Relaxed structures: Fm-3m LiI(100) on Pm-3m SrZrO3(100)

1 cell of LiI(100) on 1 of SrZrO3(100), with [01-1] along [010]; the film is strained by −1.9% and −1.9% in the plane and +1.6% along its normal. The learned potential PET-MAD placed the film on the substrate, for up to three pairs of terminations. DFT then relaxed up to 6 Å on each side of the interface, with the rest of the substrate held and the rest of the film rigid, and the same atoms of each slab alone.

The interface (7 I, 7 Li, 15 O, 5 Sr and 5 Zr atoms), relaxed in r2SCAN+rVV10:
39
Lattice="4.1398 0 0 0 4.1398 0 0 0 53.76" pbc="T T F"
O 0.002 2.064 7.181
Zr 2.068 2.065 7.168
O 2.075 4.136 7.18
Sr 4.132 4.134 9.002
O 2.075 2.068 9.121
O 0.004 2.07 11.208
Zr 2.071 2.069 11.213
O 2.084 4.139 11.21
Sr 0 0 13.259
O 2.07 2.07 13.259
O 2.07 0 15.329
O 0 2.07 15.329
Zr 2.07 2.07 15.329
Sr 0 0 17.398
O 2.07 2.07 17.398
O 2.07 0 19.468
O 0 2.07 19.468
Zr 2.07 2.07 19.468
Sr 4.094 0.016 21.48
O 2.113 2.055 21.527
O 0.012 2.071 23.57
Zr 2.067 2.076 23.632
O 2.088 4.139 23.569
Sr 4.103 0.028 25.346
O 2.14 2.034 25.68
Li 2.109 2.054 27.584
I 0.053 4.1 28.463
I 2.103 2.032 31.487
Li 0.03 4.101 31.654
Li 2.1 2.033 34.533
I 0.03 4.103 34.533
I 2.1 2.033 37.564
Li 0.03 4.103 37.564
Li 2.1 2.033 40.596
I 0.03 4.103 40.596
I 2.093 2.029 43.546
Li 0.027 4.105 43.718
Li 2.109 2.034 46.357
I 0.041 4.1 46.652

The strained slab of Fm-3m LiI(100) alone (7 I and 7 Li atoms), relaxed in r2SCAN+rVV10:
14
Lattice="4.1398 0 0 0 4.1398 0 0 0 32" pbc="T T F"
I 0.029 4.102 6.907
Li 2.101 2.031 7.213
Li 0.032 4.109 9.837
I 2.099 2.036 10.016
Li 2.094 2.037 12.974
I 0.024 4.107 12.974
I 2.094 2.037 16.006
Li 0.024 4.107 16.006
Li 2.094 2.037 19.037
I 0.024 4.107 19.037
I 2.088 2.033 21.987
Li 0.021 4.108 22.159
Li 2.103 2.038 24.798
I 0.035 4.104 25.093

The interface (7 I, 7 Li, 15 O, 5 Sr and 5 Zr atoms), relaxed in r2SCAN+rVV10:
39
Lattice="4.1398 0 0 0 4.1398 0 0 0 53.76" pbc="T T F"
O 2.052 2.053 6.99
Sr 0.012 0.011 7.301
Zr 2.069 2.069 9.016
O 4.137 2.063 9.073
O 2.067 4.137 9.072
O 2.069 2.069 11.148
Sr 0 4.137 11.208
O 2.07 0 13.203
O 0 2.07 13.203
Zr 2.07 2.07 13.203
Sr 0 0 15.273
O 2.07 2.07 15.273
O 2.07 0 17.343
O 0 2.07 17.343
Zr 2.07 2.07 17.343
Sr 0 0 19.413
O 2.07 2.07 19.413
Zr 2.072 2.067 21.472
O 4.127 2.056 21.452
O 2.022 4.134 21.483
O 2.018 2.06 23.545
Sr 0.087 0.01 23.566
O 4.088 2.058 25.447
Zr 2.082 2.068 25.565
O 1.844 4.134 25.595
Li 0.478 0.006 27.175
I 2.005 2.07 28.517
I 4.059 0.001 31.645
Li 1.991 2.07 31.844
I 1.991 2.067 34.704
Li 4.061 4.137 34.704
Li 1.991 2.067 37.736
I 4.061 4.137 37.736
I 1.991 2.067 40.768
Li 4.061 4.137 40.768
I 4.055 4.133 43.718
Li 1.989 2.069 43.89
Li 4.071 4.138 46.529
I 2.002 2.064 46.824
